Relaxed crystal structures

Ag2CdGeS4 (Pna21), relaxed in HSE06:
{"group": "Pna2_1", "cell": {"a": 13.867, "b": 8.103, "c": 6.646}, "sites": [["Ag", "4a", 0.0749, 0.2411, 0], ["Ag", "4a", 0.1616, 0.9978, 0.4866], ["Cd", "4a", 0.1591, 0.4879, 0.4943], ["Ge", "4a", 0.0899, 0.7423, 0.9989], ["S", "4a", 0.0608, 0.2425, 0.613], ["S", "4a", 0.0926, 0.7437, 0.6644], ["S", "4a", 0.1624, 0.5149, 0.1105], ["S", "4a", 0.164, 0.971, 0.1052]]}

Ag2ZnSnTe4 (I-4), relaxed in HSE06:
{"group": "I-4", "cell": {"a": 6.46, "c": 12.437}, "sites": [["Ag", "2a", 0, 0, 0], ["Ag", "2c", 0, 0.5, 0.25], ["Zn", "2b", 0, 0, 0.5], ["Sn", "2d", 0, 0.5, 0.75], ["Te", "8g", 0.244, 0.239, 0.3794]]}

Ag2CdGeTe4 (I-4), relaxed in HSE06:
{"group": "I-4", "cell": {"a": 6.454, "c": 12.489}, "sites": [["Ag", "2a", 0, 0, 0], ["Ag", "2c", 0, 0.5, 0.25], ["Cd", "2b", 0, 0, 0.5], ["Ge", "2d", 0, 0.5, 0.75], ["Te", "8g", 0.2316, 0.2616, 0.8692]]}

Ag2CdGeSe4 (Pna21), relaxed in HSE06:
{"group": "Pna2_1", "cell": {"a": 14.527, "b": 8.472, "c": 6.959}, "sites": [["Ag", "4a", 0.0735, 0.2465, 0], ["Ag", "4a", 0.1637, 0.9981, 0.4849], ["Cd", "4a", 0.1595, 0.4877, 0.4963], ["Ge", "4a", 0.0891, 0.7432, 0.9993], ["Se", "4a", 0.0642, 0.24, 0.6155], ["Se", "4a", 0.093, 0.7462, 0.6582], ["Se", "4a", 0.1634, 0.5116, 0.112], ["Se", "4a", 0.1635, 0.9779, 0.1062]]}

Ag2CdGeTe4 (Pc), relaxed in HSE06:
{"group": "Pc", "cell": {"a": 7.419, "b": 7.766, "c": 11.663, "beta": 129.35}, "sites": [["Ag", "2a", 0, 0.1499, 0], ["Ag", "2a", 0.2401, 0.3277, 0.7542], ["Cd", "2a", 0.7365, 0.3191, 0.2437], ["Ge", "2a", 0.4961, 0.1754, 0.499], ["Te", "2a", 0.15, 0.1809, 0.5039], ["Te", "2a", 0.3685, 0.3304, 0.2598], ["Te", "2a", 0.6136, 0.1376, -0.0067], ["Te", "2a", 0.8489, 0.3294, 0.7381]]}
